Relaxed crystal structures

CaBiF6 (R-3), relaxed in r2SCAN:
{"group": "R-3", "cell": {"a": 5.602, "c": 15.62}, "sites": [["Ca", "3a", 0, 0, 0], ["Bi", "3b", 0, 0, 0.5], ["F", "18f", 0.0092, 0.3774, 0.247]]}

BiIrTe6 (R-3), relaxed in r2SCAN:
{"group": "R-3", "cell": {"a": 10.475, "c": 8.191}, "sites": [["Ir", "3a", 0, 0, 0], ["Bi", "3b", 0, 0, 0.5], ["Te", "18f", 0.2108, 0.026, 0.2017]]}

IrAlSi6 (R-3), relaxed in r2SCAN:
{"group": "R-3", "cell": {"a": 9.555, "c": 5.085}, "sites": [["Ir", "3a", 0, 0, 0], ["Al", "3b", 0, 0, 0.5], ["Si", "18f", 0.2494, 0.0283, 0.2224]]}

IrAlSi6 (R-3), relaxed in r2SCAN:
{"group": "R-3", "cell": {"a": 9.66, "c": 4.825}, "sites": [["Al", "3a", 0, 0, 0], ["Ir", "3b", 0, 0, 0.5], ["Si", "18f", 0.265, 0.0526, 0.3115]]}

IrAlSi6 (R-3), relaxed in HSEsol:
{"group": "R-3", "cell": {"a": 9.578, "c": 4.796}, "sites": [["Al", "3a", 0, 0, 0], ["Ir", "3b", 0, 0, 0.5], ["Si", "18f", 0.2653, 0.0532, 0.3147]]}

RuSi7 (R-3), relaxed in r2SCAN:
{"group": "R-3", "cell": {"a": 9.761, "c": 4.645}, "sites": [["Si", "3a", 0, 0, 0], ["Ru", "3b", 0, 0, 0.5], ["Si", "18f", 0.2635, 0.0529, 0.3138]]}

CoAlSi6 (R-3), relaxed in r2SCAN:
{"group": "R-3", "cell": {"a": 9.426, "c": 4.692}, "sites": [["Al", "3a", 0, 0, 0], ["Co", "3b", 0, 0, 0.5], ["Si", "18f", 0.2586, 0.0525, 0.3248]]}

RhAlSi6 (R-3), relaxed in r2SCAN:
{"group": "R-3", "cell": {"a": 9.643, "c": 4.815}, "sites": [["Al", "3a", 0, 0, 0], ["Rh", "3b", 0, 0, 0.5], ["Si", "18f", 0.2642, 0.0522, 0.3115]]}

MgPtSi6 (R-3), relaxed in r2SCAN:
{"group": "R-3", "cell": {"a": 9.593, "c": 5.05}, "sites": [["Mg", "3a", 0, 0, 0], ["Pt", "3b", 0, 0, 0.5], ["Si", "18f", 0.2675, 0.0525, 0.3083]]}

TiOsSi6 (R-3), relaxed in r2SCAN:
{"group": "R-3", "cell": {"a": 9.411, "c": 5.102}, "sites": [["Ti", "3a", 0, 0, 0], ["Os", "3b", 0, 0, 0.5], ["Si", "18f", 0.2636, 0.051, 0.3077]]}

IrGaSi6 (R-3), relaxed in r2SCAN:
{"group": "R-3", "cell": {"a": 9.713, "c": 4.805}, "sites": [["Ga", "3a", 0, 0, 0], ["Ir", "3b", 0, 0, 0.5], ["Si", "18f", 0.2662, 0.0537, 0.3153]]}

OsSi7 (R-3), relaxed in r2SCAN:
{"group": "R-3", "cell": {"a": 9.804, "c": 4.648}, "sites": [["Si", "3a", 0, 0, 0], ["Os", "3b", 0, 0, 0.5], ["Si", "18f", 0.2648, 0.0536, 0.3144]]}

IrAlSi6 (R-3m), relaxed in r2SCAN:
{"group": "R-3m", "cell": {"a": 3.954, "c": 65.584}, "sites": [["Ir", "6c", 0, 0, 0.3075], ["Al", "6c", 0, 0, 0.0364], ["Si", "6c", 0, 0, 0.3449], ["Si", "6c", 0, 0, 0.2694], ["Si", "6c", 0, 0, 0.4111], ["Si", "6c", 0, 0, 0.4469], ["Si", "6c", 0, 0, 0.125], ["Si", "6c", 0, 0, 0.161]]}

IrAlSi6 (R-3m), relaxed in r2SCAN:
{"group": "R-3m", "cell": {"a": 3.932, "c": 133.356}, "sites": [["Ir", "6c", 0, 0, 0.3212], ["Ir", "6c", 0, 0, 0.039], ["Al", "6c", 0, 0, 0.0201], ["Al", "6c", 0, 0, 0.3774], ["Si", "6c", 0, 0, 0.3394], ["Si", "6c", 0, 0, 0.3022], ["Si", "6c", 0, 0, 0.0576], ["Si", "6c", 0, 0, 0.2689], ["Si", "6c", 0, 0, 0.2513], ["Si", "6c", 0, 0, 0.421], ["Si", "6c", 0, 0, 0.4387], ["Si", "6c", 0, 0, 0.1111], ["Si", "6c", 0, 0, 0.1288], ["Si", "6c", 0, 0, 0.1989], ["Si", "6c", 0, 0, 0.1812], ["Si", "6c", 0, 0, 0.4912]]}

IrGaSi6 (R-3m), relaxed in r2SCAN:
{"group": "R-3m", "cell": {"a": 3.905, "c": 134.988}, "sites": [["Ir", "6c", 0, 0, 0.321], ["Ir", "6c", 0, 0, 0.0401], ["Ga", "6c", 0, 0, 0.0211], ["Ga", "6c", 0, 0, 0.3793], ["Si", "6c", 0, 0, 0.339], ["Si", "6c", 0, 0, 0.3015], ["Si", "6c", 0, 0, 0.0587], ["Si", "6c", 0, 0, 0.2679], ["Si", "6c", 0, 0, 0.2505], ["Si", "6c", 0, 0, 0.4218], ["Si", "6c", 0, 0, 0.4393], ["Si", "6c", 0, 0, 0.1116], ["Si", "6c", 0, 0, 0.1291], ["Si", "6c", 0, 0, 0.1986], ["Si", "6c", 0, 0, 0.1811], ["Si", "6c", 0, 0, 0.4913]]}

IrGaSi6 (R-3m), relaxed in r2SCAN:
{"group": "R-3m", "cell": {"a": 3.891, "c": 204.261}, "sites": [["Ir", "6c", 0, 0, 0.3253], ["Ir", "6c", 0, 0, 0.0264], ["Ir", "6c", 0, 0, 0.3779], ["Ga", "6c", 0, 0, 0.0142], ["Ga", "6c", 0, 0, 0.3654], ["Ga", "6c", 0, 0, 0.2848], ["Si", "6c", 0, 0, 0.3371], ["Si", "6c", 0, 0, 0.3117], ["Si", "6c", 0, 0, 0.039], ["Si", "6c", 0, 0, 0.3902], ["Si", "6c", 0, 0, 0.0614], ["Si", "6c", 0, 0, 0.0729], ["Si", "6c", 0, 0, 0.2567], ["Si", "6c", 0, 0, 0.2452], ["Si", "6c", 0, 0, 0.4253], ["Si", "6c", 0, 0, 0.4368], ["Si", "6c", 0, 0, 0.1073], ["Si", "6c", 0, 0, 0.1188], ["Si", "6c", 0, 0, 0.2107], ["Si", "6c", 0, 0, 0.1992], ["Si", "6c", 0, 0, 0.4712], ["Si", "6c", 0, 0, 0.4828], ["Si", "6c", 0, 0, 0.1532], ["Si", "6c", 0, 0, 0.1648]]}
